Relaxed crystal structures

Ba3ThSe7 (Imm2), relaxed in r2SCAN:
{"group": "Imm2", "cell": {"a": 5.861, "b": 12.574, "c": 9.602}, "sites": [["Ba", "2a", 0, 0, 0], ["Ba", "4d", 0, 0.2606, 0.2916], ["Th", "2b", 0, 0.5, 0.9074], ["Se", "2a", 0, 0, 0.3486], ["Se", "4c", 0.297, 0, 0.6988], ["Se", "4d", 0, 0.2673, 0.948], ["Se", "4d", 0, 0.4054, 0.6122]]}

BaPt4Se6 (C2/m), relaxed in r2SCAN:
{"group": "C2/m", "cell": {"a": 12.928, "b": 7.395, "c": 8.899, "beta": 140.15}, "sites": [["Ba", "2c", 0, 0, 0.5], ["Pt", "2a", 0, 0, 0], ["Pt", "2b", 0, 0.5, 0], ["Pt", "4e", 0.25, 0.25, 0], ["Se", "4i", 0.2859, 0, 0.2212], ["Se", "8j", 0.0302, 0.2567, 0.2175]]}

RbTh2Se6 (Immm), relaxed in r2SCAN:
{"group": "Immm", "cell": {"a": 4.251, "b": 5.582, "c": 22.81}, "sites": [["Rb", "2b", 0, 0.5, 0.5], ["Th", "4i", 0, 0, 0.3207], ["Se", "4j", 0.5, 0, 0.229], ["Se", "8l", 0, 0.2555, 0.1073]]}

BaPd4Se6 (C2/m), relaxed in r2SCAN:
{"group": "C2/m", "cell": {"a": 12.783, "b": 7.282, "c": 8.927, "beta": 139.16}, "sites": [["Ba", "2c", 0, 0, 0.5], ["Pd", "2a", 0, 0, 0], ["Pd", "2b", 0, 0.5, 0], ["Pd", "4e", 0.25, 0.25, 0], ["Se", "4i", 0.2869, 0, 0.2237], ["Se", "8j", 0.0312, 0.256, 0.22]]}

BaPt4Se6 (C2/m), relaxed in r2SCAN:
{"group": "C2/m", "cell": {"a": 12.81, "b": 7.347, "c": 6.543, "beta": 115.06}, "sites": [["Ba", "2d", 0, 0.5, 0.5], ["Pt", "2a", 0, 0, 0], ["Pt", "2b", 0, 0.5, 0], ["Pt", "4e", 0.25, 0.25, 0], ["Se", "4i", 0.8769, 0, 0.2157], ["Se", "8j", 0.1321, 0.2529, 0.2129]]}

BaPt4Se6 (C2/m), no spin, relaxed in r2SCAN:
{"group": "C2/m", "cell": {"a": 11.432, "b": 7.394, "c": 8.35, "beta": 129.43}, "sites": [["Ba", "2a", 0, 0, 0], ["Pt", "2c", 0, 0, 0.5], ["Pt", "2d", 0, 0.5, 0.5], ["Pt", "4e", 0.25, 0.25, 0], ["Se", "4i", 0.4353, 0, 0.1495], ["Se", "8j", 0.1874, 0.2433, 0.6572]]}

BaZrSe3 (P63/mmc), relaxed in r2SCAN:
{"group": "P6_3/mmc", "cell": {"a": 7.214, "c": 6.434}, "sites": [["Ba", "2d", "1/3", "2/3", 0.75], ["Zr", "2a", 0, 0, 0], ["Se", "6h", 0.1719, 0.3438, 0.25]]}

BaNi4Se6 (C2/m), relaxed in r2SCAN:
{"group": "C2/m", "cell": {"a": 12.072, "b": 6.889, "c": 8.939, "beta": 138.46}, "sites": [["Ba", "2c", 0, 0, 0.5], ["Ni", "2a", 0, 0, 0], ["Ni", "2b", 0, 0.5, 0], ["Ni", "4e", 0.25, 0.25, 0], ["Se", "4i", 0.2826, 0, 0.2041], ["Se", "8j", 0.0265, 0.2566, 0.202]]}

BaB2Se4 (I4/m), relaxed in r2SCAN:
{"group": "I4/m", "cell": {"a": 7.889, "c": 5.416}, "sites": [["Ba", "2a", 0, 0, 0], ["B", "4d", 0, 0.5, 0.25], ["Se", "8h", 0.3882, 0.1646, 0]]}
